Relaxed crystal structures

CsCd4Sb3 (R-3m), relaxed in r2SCAN+rVV10:
{"group": "R-3m", "cell": {"a": 4.758, "c": 39.898}, "sites": [["Cs", "3b", 0, 0, 0.5], ["Sb", "3a", 0, 0, 0], ["Sb", "6c", 0, 0, 0.2332], ["Cd", "6c", 0, 0, 0.0826], ["Cd", "6c", 0, 0, 0.3036]]}

Na2BiSb (P21/c), relaxed in r2SCAN+rVV10:
{"group": "P2_1/c", "cell": {"a": 6.857, "b": 6.42, "c": 12.461, "beta": 118.34}, "sites": [["Na", "4e", 0.2237, 0.4057, 0.3106], ["Na", "4e", 0.2485, 0.6598, 0.039], ["Sb", "4e", 0.3, 0.903, 0.2929], ["Bi", "4e", 0.2832, 0.1599, 0.0925]]}

CsNaBiSb (P212121), relaxed in r2SCAN+rVV10:
{"group": "P2_12_12_1", "cell": {"a": 6.824, "b": 6.983, "c": 13.876}, "sites": [["Cs", "4a", 0.4541, 0.9542, 0.0159], ["Na", "4a", 0.1923, 0.6865, 0.2737], ["Sb", "4a", 0.2606, 0.2074, 0.2663], ["Bi", "4a", 0.4703, 0.4488, 0.1291]]}

Na2BiSb (P21/c), relaxed in r2SCAN+rVV10:
{"group": "P2_1/c", "cell": {"a": 6.605, "b": 6.428, "c": 12.461, "beta": 114.85}, "sites": [["Na", "4e", 0.2478, 0.4228, 0.3408], ["Na", "4e", 0.2179, 0.6769, 0.0622], ["Bi", "4e", 0.298, 0.9302, 0.3092], ["Sb", "4e", 0.2876, 0.1773, 0.1068]]}

Na2BiSb (P212121), relaxed in r2SCAN+rVV10:
{"group": "P2_12_12_1", "cell": {"a": 6.854, "b": 6.467, "c": 11.175}, "sites": [["Na", "4a", 0.4431, 0.8931, 0.045], ["Na", "4a", 0.1661, 0.6327, 0.3041], ["Sb", "4a", 0.2631, 0.1199, 0.2927], ["Bi", "4a", 0.4121, 0.3886, 0.099]]}

NaLiBiSb (P212121), relaxed in r2SCAN+rVV10:
{"group": "P2_12_12_1", "cell": {"a": 6.97, "b": 6.127, "c": 10.681}, "sites": [["Li", "4a", 0.4202, 0.8649, 0.0766], ["Na", "4a", 0.1447, 0.609, 0.3038], ["Sb", "4a", 0.2658, 0.098, 0.3171], ["Bi", "4a", 0.3923, 0.3583, 0.0988]]}

CsCd4Sb3 (P4/mmm), relaxed in r2SCAN+rVV10:
{"group": "P4/mmm", "cell": {"a": 4.712, "c": 11.427}, "sites": [["Cs", "1a", 0, 0, 0], ["Sb", "1b", 0, 0, 0.5], ["Sb", "2h", 0.5, 0.5, 0.1927], ["Cd", "4i", 0, 0.5, 0.3362]]}

Ca2Sb (I4/mmm), relaxed in r2SCANh:
{"group": "I4/mmm", "cell": {"a": 4.767, "c": 16.693}, "sites": [["Ca", "4c", 0, 0.5, 0], ["Ca", "4e", 0, 0, 0.1751], ["Sb", "4e", 0, 0, 0.3645]]}

Na2BiSb (P4/mmm), relaxed in r2SCAN+rVV10:
{"group": "P4/mmm", "cell": {"a": 4.694, "c": 4.809}, "sites": [["Sb", "1a", 0, 0, 0], ["Bi", "1c", 0.5, 0.5, 0], ["Na", "2e", 0, 0.5, 0.5]]}

Na2BiSb (P4/mmm), relaxed in r2SCAN+rVV10:
{"group": "P4/mmm", "cell": {"a": 3.321, "c": 9.629}, "sites": [["Sb", "1a", 0, 0, 0], ["Bi", "1b", 0, 0, 0.5], ["Na", "2h", 0.5, 0.5, 0.2418]]}
